Relaxed surfaces of ScSnHg2 (I4/mmm)

Miller indices refer to the conventional cell with roughly a = 4.2 Å, c = 21.1 Å. A slab's termination, or an adsorbate's site, needn't be the most stable one. Unless it was free, the lattice is the bulk crystal's, which may come from another functional.

A (001) slab (4 Hg, 2 Sc and 2 Sn atoms), relaxed in r2SCAN+rVV10 with the first 4 atoms held:
8
Lattice="4.241 0 0 0 4.241 0 0 0 22.5382" pbc="T T F"
Sc 0 0 9.837
Sn 2.121 2.121 9.782
Sc 2.121 2.121 12.701
Sn 0 0 12.756
Hg 2.121 0 7.319
Hg 0 2.121 7.319
Hg 2.121 0 15.219
Hg 0 2.121 15.219

A (112) slab (32 Hg, 16 Sc and 16 Sn atoms), relaxed in r2SCAN+rVV10 with the first 32 atoms held:
64
Lattice="5.9977 0 0 0 21.749 0 0 0 24.3678" pbc="T T F"
Sn 0 2.767 10.333
Sc 2.999 2.821 10.348
Sn 0 13.642 10.333
Sc 2.999 13.695 10.348
Hg 1.499 8.281 10.355
Hg 4.498 8.281 10.355
Hg 1.499 19.156 10.355
Hg 4.498 19.156 10.355
Hg 1.499 0.112 11.131
Hg 4.498 0.112 11.131
Sc 0 5.573 11.137
Hg 1.499 10.987 11.131
Hg 4.498 10.987 11.131
Sc 0 16.447 11.137
Sn 2.999 5.626 11.153
Sn 2.999 16.501 11.153
Sn 2.999 1.94 13.215
Sc 0 1.994 13.23
Hg 1.499 7.454 13.237
Hg 4.498 7.454 13.237
Sn 2.999 12.815 13.215
Sc 0 12.868 13.23
Hg 1.499 18.329 13.237
Hg 4.498 18.329 13.237
Sc 2.999 4.746 14.02
Sn 0 4.799 14.035
Hg 1.499 10.16 14.013
Hg 4.498 10.16 14.013
Sc 2.999 15.621 14.02
Sn 0 15.674 14.035
Hg 1.499 21.034 14.013
Hg 4.498 21.034 14.013
Hg 5.991 0.954 7.266
Hg 0.007 11.828 7.266
Hg 4.52 9.04 7.392
Hg 1.478 19.914 7.392
Hg 1.517 9.23 7.522
Hg 4.481 20.105 7.522
Sc 1.331 3.517 7.78
Sn 4.384 3.854 7.792
Sc 4.667 14.392 7.78
Sn 1.614 14.728 7.792
Sn 0.086 6.318 7.956
Sn 5.911 17.193 7.956
Hg 2.932 0.836 8.221
Hg 3.066 11.711 8.221
Sc 3.036 6.548 8.386
Sc 2.962 17.422 8.386
Sc 2.962 1.019 15.982
Sc 3.036 11.893 15.982
Hg 3.066 6.73 16.147
Hg 2.932 17.605 16.147
Sn 5.911 1.248 16.411
Sn 0.086 12.123 16.411
Sn 1.614 3.713 16.575
Sc 4.667 4.049 16.588
Sn 4.384 14.587 16.575
Sc 1.331 14.924 16.588
Hg 1.517 9.211 16.846
Hg 4.481 20.085 16.846
Hg 4.52 9.401 16.976
Hg 1.478 20.276 16.976
Hg 0.007 6.613 17.102
Hg 5.991 17.487 17.102

A (110) slab (16 Hg, 8 Sc and 8 Sn atoms), relaxed in r2SCAN+rVV10 with the first 12 atoms held:
32
Lattice="5.9977 0 0 -2.9988 10.4528 0 0 0 26.8954" pbc="T T F"
Sn 0 3.739 11.948
Sc 2.999 3.795 11.948
Sc 0 6.658 11.948
Sn 2.999 6.713 11.948
Hg 1.499 1.407 13.448
Hg 4.498 1.407 13.448
Hg -1.499 9.045 13.448
Hg 1.499 9.045 13.448
Sn 2.999 3.739 14.947
Sc 0 3.795 14.947
Sn 0 6.713 14.947
Sc 2.999 6.658 14.947
Hg 0.701 1.297 7.46
Hg 2.298 9.156 7.46
Sn 3.603 4.043 8.679
Sn -0.604 6.41 8.679
Sc 0.653 3.74 9.139
Sc 2.346 6.713 9.139
Hg 4.677 1.591 10.173
Hg -1.678 8.861 10.173
Hg 1.779 1.219 10.451
Hg 1.22 9.234 10.451
Hg 4.777 1.219 16.444
Hg -1.779 9.234 16.444
Hg 1.678 1.591 16.722
Hg 1.321 8.861 16.722
Sc 3.651 3.74 17.757
Sc -0.653 6.713 17.757
Sn 0.604 4.043 18.217
Sn 2.395 6.41 18.217
Hg 3.7 1.297 19.436
Hg -0.701 9.156 19.436
